Relaxed surfaces of CsAl7Sb4As2Te2 (I-4m2)

Miller indices refer to the conventional cell with roughly a = 4.2 Å, c = 51.9 Å. A slab's termination, or an adsorbate's site, needn't be the most stable one. Unless it was free, the lattice is the bulk crystal's, which may come from another functional.

A (001) slab (14 Al, 4 As, 2 Cs, 8 Sb and 4 Te atoms), relaxed in r2SCAN+rVV10:
32
Lattice="6.0025 0 0 0 6.0025 0 0 0 42.2845" pbc="T T F"
Cs 1.501 1.501 8.58
Te 4.502 1.501 10.598
Te 1.501 4.502 10.599
Al 3.024 3.024 12.166
Al 5.98 5.98 12.166
As 1.501 1.501 13.48
As 4.502 4.502 13.529
Al 2.99 0.01 14.847
Al 0.011 2.991 14.847
Sb 4.502 1.501 16.419
Sb 1.501 4.502 16.42
Al 3.004 3.003 17.991
Al 6 6 17.991
Sb 1.501 1.501 19.564
Sb 4.502 4.502 19.57
Al 2.999 0 21.142
Al 0.003 3.001 21.142
Sb 4.502 1.501 22.714
Sb 1.501 4.502 22.721
Al 6 0.002 24.293
Al 3.004 2.999 24.293
Sb 1.501 1.501 25.865
Sb 4.502 4.502 25.865
Al 0.011 3.012 27.437
Al 2.99 5.992 27.437
As 4.502 1.501 28.755
As 1.501 4.502 28.805
Al 5.98 0.023 30.118
Al 3.024 2.979 30.118
Te 1.501 1.501 31.686
Te 4.502 4.502 31.686
Cs 1.501 4.502 33.704

A (001) slab (28 Al, 8 As, 4 Cs, 16 Sb and 8 Te atoms), relaxed in r2SCAN+rVV10 with the first 34 atoms held:
64
Lattice="6.0025 0 0 0 6.0025 0 0 0 68.189" pbc="T T F"
Al 3.001 0 21.142
Al 0 3.001 21.142
Sb 4.502 1.501 22.718
Sb 1.501 4.502 22.718
Al 0 0 24.295
Al 3.001 3.001 24.295
Sb 1.501 1.501 25.867
Sb 4.502 4.502 25.867
Al 3.001 0 27.439
Al 0 3.001 27.439
As 4.502 1.501 28.78
As 1.501 4.502 28.78
Al 0 0 30.116
Al 3.001 3.001 30.116
Te 1.501 1.501 31.689
Te 4.502 4.502 31.689
Cs 4.502 1.501 34.094
Cs 1.501 4.502 34.094
Te 1.501 1.501 36.5
Te 4.502 4.502 36.5
Al 3.001 0 38.073
Al 0 3.001 38.073
As 4.502 1.501 39.409
As 1.501 4.502 39.409
Al 0 0 40.749
Al 3.001 3.001 40.749
Sb 1.501 1.501 42.322
Sb 4.502 4.502 42.322
Al 3.001 0 43.894
Al 0 3.001 43.894
Sb 4.502 1.501 45.471
Sb 1.501 4.502 45.471
Al 0 0 47.047
Al 3.001 3.001 47.047
Cs 1.501 1.501 8.58
Te 4.502 1.501 10.598
Te 1.501 4.502 10.599
Al 3.024 3.024 12.166
Al 5.98 5.98 12.166
As 1.501 1.501 13.48
As 4.502 4.502 13.529
Al 2.99 0.01 14.847
Al 0.011 2.991 14.847
Sb 4.502 1.501 16.419
Sb 1.501 4.502 16.42
Al 3.004 3.003 17.991
Al 6 6 17.991
Sb 1.501 1.501 19.564
Sb 4.502 4.502 19.57
Sb 1.501 1.501 48.619
Sb 4.502 4.502 48.625
Al 2.998 0.002 50.198
Al 0.003 2.999 50.198
Sb 4.502 1.501 51.769
Sb 1.501 4.502 51.77
Al 3.012 3.012 53.342
Al 5.992 5.992 53.342
As 1.501 1.501 54.66
As 4.502 4.502 54.709
Al 2.978 0.023 56.023
Al 0.023 2.979 56.023
Te 4.502 1.501 57.59
Te 1.501 4.502 57.591
Cs 4.502 4.502 59.609
